Relaxed structures from a DFT study of an O vacancy near the interface of amorphous Al2O3 on amorphous In3GaZn2O8

They can include metastable forms and reference structures, such as a clean host or a free molecule. Learned potentials proposed many of the starting structures, and made any amorphous part.

A periodic cell (Al52Ga10In30O157Zn20), relaxed in r2SCAN:
269
Lattice="11 0 0 0 11 0 0 0 26.1985" pbc="T T T"
O 0.287 10.072 0.205
O 7.47 9.442 0.295
In 8.084 3.483 0.522
In 2.639 3.842 0.668
Zn 6.89 0.247 0.82
Zn 3.54 0.371 0.77
Ga 5.795 5.955 0.953
O 6.035 2.854 1.103
O 9.225 5.113 1.072
In 3.343 7.528 1.12
In 9.347 9.092 1.102
O 1.229 7.756 1.161
O 3.958 5.365 1.351
In 0.062 6.011 1.435
Zn 0.055 2.474 1.596
O 9.198 2.228 1.733
O 3.222 9.71 1.739
O 3.283 2.064 1.907
Zn 1.29 9.768 1.956
O 1.078 4.012 2.259
O 9.45 7.482 2.435
O 5.828 0.037 2.48
O 0.857 0.819 2.554
O 8.848 10.51 2.594
Zn 8.448 5.725 2.748
In 5.324 2.068 2.824
O 6.493 5.816 2.751
O 3.965 7.348 3.112
Zn 4.284 5.218 3.357
Ga 10.325 0.118 3.501
Ga 2.33 1.572 3.465
In 4.323 9.518 3.545
Zn 8.899 2.732 3.555
O 0.611 6.542 3.628
O 0.246 9.466 3.648
O 7.189 1.951 3.946
O 9.461 4.517 4.036
Ga 10.227 7.754 4.139
O 4.786 3.546 4.177
In 7.287 10.704 4.188
O 3.561 0.421 4.272
In 0.695 4.474 4.308
Zn 2.378 7.137 4.299
O 6.15 8.954 4.307
O 10.067 1.507 4.626
In 6.474 6.944 4.66
O 2.751 5.299 4.755
O 1.786 2.615 4.88
O 8.589 7.154 5.052
O 2.985 8.744 5.22
Zn 1.217 9.512 5.376
In 6.346 2.894 5.625
O 8.856 10.171 5.613
O 6.892 5.02 5.696
O 10.887 8.124 5.92
O 6.355 0.518 6.005
Zn 4.324 0.532 6.053
In 9.007 4.995 6.088
In 3.166 3.937 6.19
O 0.174 4.874 6.302
O 5.156 6.924 6.304
In 9.189 1.052 6.495
Zn 1.199 1.62 6.513
O 4.533 2.415 6.6
O 8.158 2.965 6.755
In 8.922 8.426 6.89
O 1.2 10.684 6.865
Zn 0.429 6.592 7.077
In 3.911 8.286 7.136
Zn 5.887 5.476 7.338
O 10.639 2.021 7.512
O 4.307 10.329 7.618
O 2.144 2.869 7.723
O 9.408 6.427 7.678
O 1.821 7.782 7.879
O 7.186 8.743 8.013
In 6.448 10.765 8.007
O 4.188 4.734 8.088
Ga 0.956 9.489 8.215
O 8.379 0.559 8.397
In 4.009 2.561 8.695
O 10.2 9.156 8.791
O 5.958 1.722 8.909
In 7.794 2.776 8.859
O 6.852 4.822 8.93
In 0.4 3.033 9.105
Zn 8.659 5.602 9.268
O 4.385 8.061 9.262
O 9.46 3.852 9.715
Zn 2.307 7.513 9.825
O 1.821 9.668 9.846
In 6.576 8.186 9.949
In 3.959 10.134 9.876
O 3.252 1.103 10.004
In 4.842 5.203 10.065
In 9.273 0.076 10.192
O 6.083 10.237 10.199
Ga 10.179 8.052 10.342
O 10.854 1.356 10.387
O 1.848 3.746 10.395
O 8.523 7.205 10.42
O 0.554 6.91 10.625
Zn 1.491 0.442 10.672
O 4.646 3.25 10.722
Zn 5.966 1.63 10.919
O 7.96 1.669 10.882
O 3.22 6.307 11.062
O 6.033 6.494 11.165
O 9.865 9.514 11.522
Ga 3.011 2.741 11.561
In 9.251 2.944 11.853
In 1.441 5.307 11.856
O 3.73 9.537 12.008
Zn 7.888 6.367 12.143
O 2.102 1.291 12.326
In 4.495 7.482 12.297
O 10.849 4.009 12.437
O 7.962 4.515 12.604
O 5.3 1.237 12.683
O 6.256 8.588 12.654
O 2.901 4.069 12.848
Zn 5.511 10.355 12.786
O 10.009 1.387 13.294
Ga 9.913 8.955 13.3
O 8.694 7.555 13.497
Ga 0.829 1.433 13.603
In 2.448 9.46 13.638
O 0.614 8.368 13.73
O 0.915 5.653 14.037
O 3.397 7.525 13.998
Ga 5.877 2.047 14.204
O 5.672 3.893 14.242
Al 10.954 4.216 14.168
Al 7.519 4.2 14.284
Zn 3.836 4.479 14.368
O 7.689 2.4 14.471
In 7.121 8.505 14.572
O 1.299 10.937 14.571
O 0.917 2.866 14.746
O 6.326 10.447 14.669
O 9.384 9.908 14.819
Al 0.735 7.086 14.953
O 9.437 4.479 15.052
In 9.133 1.064 15.209
O 7.267 5.69 15.354
O 3.054 9.38 15.715
Al 3.625 7.629 15.845
O 5.224 1.565 15.927
O 4.026 5.759 15.894
O 10.191 7.245 15.862
O 5.603 7.671 15.929
Al 8.952 5.964 15.962
O 1.906 6.891 16.226
Al 6.124 0.056 16.287
O 2.984 3.519 16.288
Al 9.742 8.95 16.311
Al 1.805 10.517 16.263
Al 5.747 5.84 16.381
Al 1.209 2.635 16.51
O 8.057 8.447 16.623
O 10.37 2.049 16.696
Al 2.348 5.189 16.683
O 7.809 0.383 16.786
O 2.045 1.134 16.874
O 0.265 9.717 16.928
Al 4.513 2.859 16.956
O 0.616 4.318 17.025
O 5.708 4.172 17.218
Al 9.753 3.582 17.375
O 5.474 9.839 17.39
O 8.862 5.165 17.545
Al 6.509 8.264 17.483
O 8.013 2.885 17.812
O 3.833 7.743 17.857
O 6.584 6.4 17.963
Al 7.232 4.452 18.115
O 2.564 10.252 18.212
Al 7.888 1.23 18.334
Al 4.058 9.398 18.331
O 2.514 5.3 18.44
O 4.178 2.034 18.461
Al 2.51 1.135 18.707
Al 0.803 9.622 18.664
O 1.398 2.581 18.785
Al 2.668 6.962 18.931
Al 1.071 4.377 19.077
O 6.437 0.625 19.157
O 10.167 3.499 19.176
O 1.288 8.002 19.152
O 6.772 8.545 19.243
O 10.111 9.101 19.258
O 9.296 0.891 19.358
O 0.762 0.215 19.543
Al 10.853 1.859 19.526
O 0.004 5.761 19.45
Al 7.162 6.813 19.694
O 7.454 4.745 19.876
Al 9.391 5.045 19.942
Al 10.619 7.448 19.901
Al 5.043 1.575 19.977
O 8.877 6.819 20.027
O 4.478 9.373 20.129
Al 6.33 10.014 20.268
Al 9.432 10.36 20.251
O 3.287 0.914 20.407
O 3.378 6.787 20.535
O 1.799 4.314 20.901
O 5.882 6.396 20.881
O 5.865 2.844 21.009
O 7.92 10.219 21.054
O 0.407 1.911 21.263
Al 6.087 4.644 21.345
Al 4.769 7.781 21.273
Al 0.931 0.193 21.443
O 5.505 0.377 21.362
O 2.051 9.807 21.538
Al 3.752 10.515 21.456
O 9.776 4.651 21.63
Al 2.89 5.509 21.643
O 0.098 7.441 21.618
O 10.381 10.412 21.712
O 6.104 8.785 21.959
Al 1.327 3.102 22.097
O 4.316 4.62 22.252
Al 6.467 1.642 22.35
Al 1.645 8.153 22.387
Al 0.049 5.763 22.519
O 3.58 8.186 22.607
Al 7.494 9.57 22.637
O 8.13 2.287 22.704
O 1.82 6.3 22.807
O 7.108 4.849 22.886
O 2.727 2.425 23.013
Al 8.768 4.119 22.989
O 0.575 4.048 23.338
O 3.915 10.875 23.278
O 0.981 0.419 23.4
O 8.931 8.923 23.447
Al 10.402 10.021 23.409
O 6.888 0.021 23.524
Al 4.105 3.41 23.542
O 5.54 2.385 23.709
O 9.748 5.903 23.76
Al 2.607 0.857 23.866
O 0.679 8.811 23.857
Al 4.034 7.814 24.241
Al 8.614 1.621 24.294
Al 6.495 5.727 24.315
O 4.901 6.343 24.336
Al 5.329 10.679 24.333
Al 9.169 7.405 24.391
O 9.807 0.338 24.547
O 9.292 3.387 24.616
O 7.459 7.164 24.777
O 5.259 8.998 24.877
Al 0.029 3.856 24.987
O 3.978 3.326 25.325
Al 0.483 0.606 25.359
O 2.703 8.021 25.359
O 2.293 0.596 25.538
O 7.444 1.724 25.603
Al 5.608 2.41 25.605
Al 0.904 8.417 25.625
O 5.121 0.637 25.807
O 0.398 2.323 25.845
O 6.601 4.767 25.791
O 10.158 7.779 25.794
Al 6.468 8.167 25.87
O 1.002 4.962 25.973

A periodic cell (Al52Ga10In30O157Zn20, charge +1, net moment 1 μB), relaxed in r2SCAN:
269
Lattice="11 0 0 0 11 0 0 0 26.1985" pbc="T T T"
O 0.385 10.154 0.183
In 8.4 3.4 0.329
O 7.408 9.278 0.293
In 2.558 3.756 0.595
Zn 6.803 0.052 0.833
Zn 3.516 0.373 0.761
O 9.351 5.105 0.932
In 3.526 7.538 1.094
In 9.303 9.068 1.125
O 5.945 2.987 1.217
Ga 5.742 4.855 1.191
O 1.377 7.769 1.162
O 3.927 5.236 1.363
In 0.167 6.055 1.422
Zn 0.078 2.494 1.608
O 9.223 2.203 1.76
O 3.235 9.745 1.771
O 3.245 2.069 1.896
Zn 1.3 9.751 1.968
O 1.077 4.039 2.264
O 9.461 7.441 2.409
O 5.815 0.011 2.484
O 6.585 5.782 2.549
O 0.84 0.829 2.559
Zn 8.514 5.682 2.615
O 8.797 10.51 2.553
In 5.227 1.98 2.902
O 3.974 7.267 3.155
Zn 4.053 5.219 3.421
Ga 10.283 0.135 3.454
Ga 2.295 1.59 3.47
Zn 8.823 2.736 3.554
O 0.591 6.547 3.615
O 0.186 9.47 3.616
In 4.308 9.516 3.563
O 7.127 1.939 3.943
O 9.427 4.518 3.992
O 4.758 3.592 4.133
Ga 10.181 7.734 4.129
O 3.637 0.513 4.227
In 7.266 10.686 4.208
In 0.639 4.469 4.311
Zn 2.324 7.175 4.295
O 6.147 8.917 4.253
O 10.004 1.503 4.599
In 6.421 6.891 4.564
O 2.644 5.33 4.838
O 1.748 2.62 4.888
O 8.536 7.151 5.02
O 2.942 8.799 5.18
Zn 1.141 9.52 5.358
In 6.302 2.914 5.617
O 6.845 5.027 5.646
O 8.831 10.169 5.607
O 10.846 8.112 5.896
O 6.318 0.506 6
Zn 4.293 0.547 6.066
In 8.956 5.013 6.056
O 5.108 6.925 6.242
In 3.098 3.965 6.252
O 0.109 4.872 6.296
In 9.162 1.058 6.485
Zn 1.167 1.617 6.521
O 4.492 2.44 6.581
O 8.119 2.978 6.729
O 1.159 10.684 6.848
In 8.875 8.419 6.87
Zn 0.387 6.591 7.072
In 3.886 8.289 7.111
Zn 5.85 5.508 7.309
O 10.603 2.041 7.502
O 4.272 10.329 7.605
O 2.113 2.848 7.745
O 9.363 6.435 7.656
O 1.794 7.785 7.849
O 7.144 8.738 7.994
In 6.424 10.763 8.003
O 4.155 4.745 8.08
Ga 0.93 9.49 8.205
O 8.355 0.563 8.382
In 3.994 2.558 8.696
In 7.772 2.783 8.839
O 10.174 9.158 8.777
O 5.939 1.725 8.892
O 6.818 4.839 8.89
In 0.366 3.037 9.111
O 4.361 8.057 9.235
Zn 8.627 5.609 9.252
O 9.426 3.861 9.705
Zn 2.292 7.513 9.802
O 1.802 9.669 9.831
In 6.557 8.183 9.935
In 3.938 10.127 9.869
O 3.246 1.098 10.002
In 4.824 5.21 10.053
In 9.256 0.077 10.177
O 6.062 10.234 10.188
Ga 10.163 8.055 10.33
O 10.839 1.355 10.377
O 1.834 3.748 10.385
O 8.505 7.21 10.409
O 0.539 6.91 10.599
Zn 1.478 0.446 10.66
O 4.633 3.254 10.711
Zn 5.951 1.63 10.907
O 7.943 1.673 10.867
O 3.206 6.316 11.052
O 6.018 6.497 11.153
O 9.858 9.518 11.511
Ga 2.997 2.748 11.553
In 9.225 2.952 11.844
In 1.429 5.315 11.836
O 3.722 9.539 12.002
Zn 7.88 6.378 12.135
O 2.09 1.295 12.315
In 4.484 7.485 12.29
O 10.834 4.016 12.412
O 7.947 4.526 12.599
O 5.297 1.239 12.676
O 6.247 8.584 12.653
O 2.892 4.079 12.838
Zn 5.512 10.355 12.777
O 9.997 1.395 13.285
Ga 9.914 8.963 13.29
O 8.696 7.562 13.491
Ga 0.816 1.438 13.586
In 2.447 9.471 13.636
O 0.615 8.378 13.729
O 0.911 5.658 14.024
O 3.399 7.535 14.002
Al 10.942 4.226 14.138
Ga 5.876 2.06 14.188
O 5.672 3.906 14.25
Al 7.524 4.213 14.284
Zn 3.842 4.507 14.341
O 7.686 2.411 14.468
In 7.123 8.504 14.565
O 1.296 10.951 14.567
O 0.903 2.878 14.728
O 6.332 10.445 14.662
O 9.395 9.918 14.815
Al 0.74 7.089 14.945
O 9.436 4.492 15.031
In 9.129 1.073 15.201
O 7.274 5.697 15.365
O 3.048 9.389 15.724
Al 3.628 7.637 15.842
O 5.227 1.572 15.912
O 4.036 5.765 15.893
O 10.198 7.247 15.861
O 5.609 7.679 15.94
Al 8.965 5.96 15.962
O 1.909 6.889 16.223
Al 6.127 0.064 16.272
O 2.981 3.521 16.275
Al 9.749 8.953 16.3
Al 1.792 10.524 16.254
Al 5.756 5.847 16.385
Al 1.203 2.639 16.477
O 8.065 8.462 16.623
O 10.369 2.056 16.698
Al 2.364 5.191 16.677
O 7.808 0.395 16.786
O 2.027 1.14 16.879
Al 4.522 2.874 16.93
O 0.268 9.716 16.939
O 0.627 4.303 17.067
O 5.718 4.18 17.227
Al 9.767 3.575 17.413
O 5.485 9.86 17.399
Al 6.519 8.279 17.478
O 8.882 5.162 17.552
O 8.024 2.889 17.839
O 3.847 7.756 17.86
O 6.604 6.404 17.975
Al 7.247 4.46 18.121
O 2.568 10.265 18.231
Al 7.905 1.229 18.334
Al 4.065 9.413 18.327
O 4.182 2.038 18.431
O 2.542 5.301 18.432
Al 2.525 1.14 18.69
Al 0.815 9.61 18.671
O 1.408 2.563 18.836
Al 2.699 6.958 18.933
Al 1.116 4.366 19.078
O 6.454 0.64 19.184
O 10.168 3.49 19.222
O 1.317 7.995 19.175
O 6.796 8.56 19.243
O 10.136 9.08 19.281
O 9.307 0.886 19.368
O 0.049 5.734 19.519
O 0.748 0.183 19.59
Al 10.867 1.848 19.553
Al 7.202 6.835 19.681
Al 5.034 1.579 19.937
O 7.473 4.737 19.897
Al 10.656 7.437 19.926
Al 9.419 5.043 19.979
O 8.91 6.812 20.028
O 4.506 9.387 20.139
Al 6.365 10.023 20.27
Al 9.475 10.356 20.26
O 3.322 0.909 20.388
O 3.442 6.776 20.522
O 1.912 4.294 20.891
O 5.934 6.425 20.893
O 5.811 2.89 20.984
O 7.956 10.219 21.06
Al 4.81 7.803 21.248
O 0.421 1.898 21.294
Al 6.122 4.685 21.327
O 5.532 0.387 21.383
Al 0.926 0.172 21.473
Al 3.769 10.53 21.459
O 0.119 7.43 21.649
O 2.084 9.808 21.587
O 9.741 4.707 21.709
Al 2.952 5.519 21.653
O 10.385 10.385 21.756
O 6.147 8.802 21.965
Al 1.393 3.089 22.068
Al 6.445 1.695 22.238
O 4.394 4.706 22.383
Al 1.672 8.137 22.418
Al 0.127 5.752 22.547
O 8.115 2.215 22.625
O 3.652 8.144 22.611
Al 7.559 9.544 22.636
O 1.887 6.309 22.799
Al 8.713 3.922 22.896
O 7.125 4.82 22.889
O 2.784 2.399 22.97
O 0.664 4.048 23.291
O 3.929 10.898 23.288
O 0.98 0.406 23.442
Al 4.144 3.364 23.529
O 8.955 8.861 23.498
Al 10.437 9.992 23.457
O 7.057 0.064 23.56
O 5.551 2.269 23.689
Al 2.606 0.866 23.867
O 0.705 8.783 23.878
O 10.12 5.91 24.002
Al 8.402 1.33 24.198
Al 4.122 8.018 24.262
Al 5.393 10.894 24.3
Al 6.604 5.669 24.374
O 9.274 3.422 24.519
Al 9.345 7.374 24.48
O 9.786 0.308 24.56
O 5.395 9.194 24.735
O 5.235 6.722 24.751
Al 10.973 4.098 24.901
O 7.674 6.985 24.914
O 4.056 3.394 25.3
O 2.793 8.197 25.347
Al 0.466 0.721 25.363
O 2.301 0.817 25.553
O 7.439 1.724 25.639
Al 5.689 2.507 25.632
Al 6.456 8.095 25.611
O 6.588 4.47 25.663
Al 0.999 8.503 25.666
O 0.316 2.463 25.825
O 5.15 0.723 25.854
O 1.092 5.028 25.944
O 10.255 7.862 25.888

A periodic cell (Al52Ga10In30O157Zn20, charge +1, net moment 1 μB), relaxed in r2SCAN:
269
Lattice="11 0 0 0 11 0 0 0 26.1985" pbc="T T T"
O 0.306 10.074 0.213
O 7.414 9.313 0.289
In 8.356 3.413 0.383
In 2.567 3.759 0.644
Zn 6.83 0.095 0.822
Zn 3.536 0.344 0.764
O 9.283 5.11 0.991
In 3.513 7.533 1.091
O 1.356 7.719 1.145
In 9.314 9.051 1.084
O 5.956 3.009 1.227
Ga 5.738 4.878 1.2
O 3.921 5.245 1.376
In 0.121 6.028 1.409
Zn 0.084 2.437 1.645
O 9.226 2.182 1.761
O 3.222 9.722 1.782
O 3.243 2.045 1.899
Zn 1.292 9.701 1.974
O 1.062 4.012 2.266
O 9.467 7.447 2.398
O 5.82 0.009 2.469
O 0.847 0.787 2.575
O 6.561 5.794 2.578
O 8.807 10.479 2.558
Zn 8.493 5.702 2.678
In 5.232 1.974 2.9
O 3.959 7.265 3.157
Zn 4.075 5.229 3.444
Ga 10.282 0.097 3.474
Ga 2.3 1.561 3.48
Zn 8.837 2.718 3.561
O 0.583 6.526 3.612
O 0.199 9.44 3.631
In 4.303 9.5 3.57
O 7.132 1.932 3.941
O 9.427 4.5 4.011
O 4.763 3.585 4.13
Ga 10.187 7.728 4.124
O 3.648 0.497 4.234
In 7.27 10.679 4.198
In 0.641 4.457 4.316
Zn 2.312 7.162 4.295
O 6.14 8.918 4.27
O 10.014 1.482 4.604
In 6.42 6.894 4.589
O 2.645 5.319 4.842
O 1.751 2.605 4.888
O 8.54 7.138 5.007
O 2.938 8.782 5.188
Zn 1.143 9.504 5.378
In 6.304 2.908 5.616
O 8.838 10.158 5.602
O 6.85 5.021 5.657
O 10.846 8.094 5.9
O 6.334 0.503 6.004
Zn 4.308 0.539 6.07
In 8.962 4.99 6.072
O 5.098 6.907 6.25
In 3.091 3.956 6.261
O 0.12 4.859 6.305
In 9.161 1.046 6.49
Zn 1.161 1.609 6.525
O 4.494 2.435 6.581
O 8.117 2.967 6.735
In 8.882 8.408 6.869
O 1.147 10.677 6.86
Zn 0.389 6.579 7.079
In 3.882 8.278 7.115
Zn 5.848 5.493 7.317
O 10.595 2.053 7.495
O 4.279 10.318 7.604
O 9.36 6.42 7.658
O 2.113 2.832 7.753
O 1.792 7.776 7.857
O 7.145 8.723 7.982
In 6.43 10.752 8.005
O 4.151 4.734 8.086
Ga 0.926 9.481 8.217
O 8.36 0.554 8.392
In 3.998 2.545 8.698
In 7.773 2.775 8.846
O 10.171 9.143 8.78
O 5.942 1.714 8.898
O 6.816 4.829 8.899
In 0.363 3.028 9.116
O 4.365 8.044 9.234
Zn 8.625 5.6 9.26
O 9.424 3.853 9.717
Zn 2.284 7.509 9.812
O 1.806 9.656 9.838
In 6.556 8.166 9.923
In 3.945 10.114 9.87
O 3.252 1.082 9.996
In 4.812 5.207 10.059
In 9.251 0.076 10.195
O 6.072 10.216 10.184
Ga 10.156 8.049 10.336
O 10.846 1.339 10.369
O 1.822 3.751 10.395
O 8.5 7.201 10.412
O 0.531 6.904 10.608
Zn 1.489 0.44 10.658
O 4.625 3.249 10.713
Zn 5.946 1.627 10.912
O 7.94 1.674 10.876
O 3.199 6.317 11.058
O 6.013 6.491 11.157
O 9.851 9.511 11.517
Ga 2.99 2.759 11.56
In 9.214 2.957 11.862
In 1.418 5.317 11.85
O 3.728 9.536 12.002
Zn 7.871 6.385 12.147
O 2.093 1.3 12.311
In 4.484 7.48 12.298
O 10.822 4.02 12.434
O 7.955 4.537 12.627
O 5.301 1.232 12.679
O 6.247 8.575 12.666
O 2.895 4.09 12.84
Zn 5.513 10.349 12.783
O 9.998 1.389 13.28
Ga 9.914 8.961 13.298
O 8.698 7.56 13.501
Ga 0.817 1.44 13.582
In 2.45 9.472 13.637
O 0.616 8.381 13.732
O 0.904 5.663 14.034
O 3.393 7.539 14.004
Ga 5.881 2.051 14.192
Al 10.941 4.229 14.162
O 5.669 3.898 14.256
Al 7.511 4.212 14.302
Zn 3.835 4.491 14.36
O 7.692 2.41 14.465
In 7.127 8.511 14.574
O 1.302 10.955 14.563
O 0.914 2.877 14.722
O 6.335 10.453 14.666
O 9.391 9.917 14.82
Al 0.741 7.097 14.953
O 9.448 4.478 15.096
In 9.135 1.07 15.201
O 7.276 5.697 15.376
O 3.056 9.397 15.724
Al 3.628 7.644 15.845
O 5.233 1.575 15.919
O 4.036 5.775 15.895
O 10.201 7.256 15.871
O 5.608 7.688 15.941
Al 8.96 5.979 15.984
O 1.912 6.899 16.228
Al 6.131 0.068 16.279
O 2.993 3.53 16.265
Al 9.751 8.961 16.312
Al 1.802 10.535 16.251
Al 5.752 5.859 16.392
Al 1.214 2.644 16.473
O 8.066 8.458 16.629
O 10.38 2.055 16.686
Al 2.366 5.199 16.678
O 7.814 0.395 16.786
O 2.048 1.151 16.871
Al 4.528 2.881 16.932
O 0.276 9.73 16.93
O 0.64 4.312 17.041
O 5.716 4.191 17.227
Al 9.767 3.592 17.362
O 5.485 9.865 17.403
Al 6.516 8.285 17.484
O 8.883 5.184 17.577
O 8.024 2.904 17.808
O 3.846 7.761 17.869
O 6.596 6.417 17.977
Al 7.243 4.469 18.121
O 2.572 10.279 18.229
Al 7.905 1.249 18.325
Al 4.062 9.419 18.33
O 4.189 2.059 18.439
O 2.542 5.303 18.435
Al 2.537 1.156 18.688
Al 0.817 9.625 18.662
O 1.416 2.573 18.825
Al 2.691 6.963 18.94
Al 1.104 4.374 19.066
O 6.452 0.665 19.17
O 10.181 3.499 19.172
O 1.316 8.012 19.168
O 6.788 8.57 19.248
O 10.125 9.093 19.25
O 9.304 0.899 19.358
Al 10.866 1.86 19.536
O 0.046 5.756 19.473
O 0.745 0.192 19.579
Al 7.194 6.843 19.687
O 7.463 4.753 19.891
Al 9.417 5.048 19.924
Al 10.646 7.449 19.9
Al 5.043 1.609 19.951
O 8.905 6.821 20.016
O 4.5 9.405 20.141
Al 9.463 10.363 20.24
Al 6.356 10.049 20.26
O 3.321 0.935 20.39
O 3.419 6.784 20.539
O 1.882 4.312 20.909
O 5.923 6.439 20.899
O 5.815 2.918 21.004
O 7.946 10.232 21.047
O 0.414 1.901 21.281
Al 6.143 4.702 21.345
Al 4.796 7.816 21.257
O 5.543 0.422 21.377
Al 0.916 0.175 21.46
Al 3.77 10.557 21.45
O 9.785 4.662 21.622
O 0.112 7.447 21.621
O 2.085 9.822 21.584
Al 2.928 5.532 21.68
O 10.375 10.382 21.735
O 6.121 8.83 21.978
Al 1.357 3.099 22.074
Al 6.482 1.731 22.264
O 4.367 4.721 22.417
Al 1.654 8.145 22.407
Al 0.072 5.759 22.5
O 3.624 8.133 22.619
Al 7.53 9.595 22.633
O 8.12 2.345 22.674
O 1.827 6.305 22.817
O 7.124 4.893 22.912
O 2.737 2.408 23.009
Al 8.797 4.125 22.99
O 0.603 4.04 23.311
O 3.93 10.915 23.269
O 0.956 0.401 23.43
Al 10.403 9.996 23.435
O 7.055 0.131 23.534
Al 4.115 3.366 23.544
O 8.915 8.888 23.494
O 5.526 2.278 23.702
O 9.804 5.874 23.772
Al 2.586 0.84 23.863
O 0.675 8.787 23.867
Al 8.464 1.453 24.214
Al 4.101 8.068 24.268
Al 5.397 10.951 24.286
Al 6.549 5.713 24.388
Al 9.258 7.371 24.432
O 9.778 0.312 24.562
O 9.316 3.362 24.591
O 5.378 9.245 24.738
O 5.184 6.762 24.785
Al 0.052 3.856 24.951
O 7.613 7.022 24.955
O 4.024 3.385 25.322
O 2.764 8.206 25.349
Al 0.468 0.611 25.372
O 2.296 0.638 25.543
O 7.434 1.746 25.65
Al 5.678 2.527 25.635
Al 6.418 8.145 25.638
Al 0.968 8.448 25.647
O 6.553 4.491 25.661
O 10.242 7.76 25.829
O 5.147 0.748 25.86
O 0.395 2.335 25.867
O 1.032 4.95 25.942
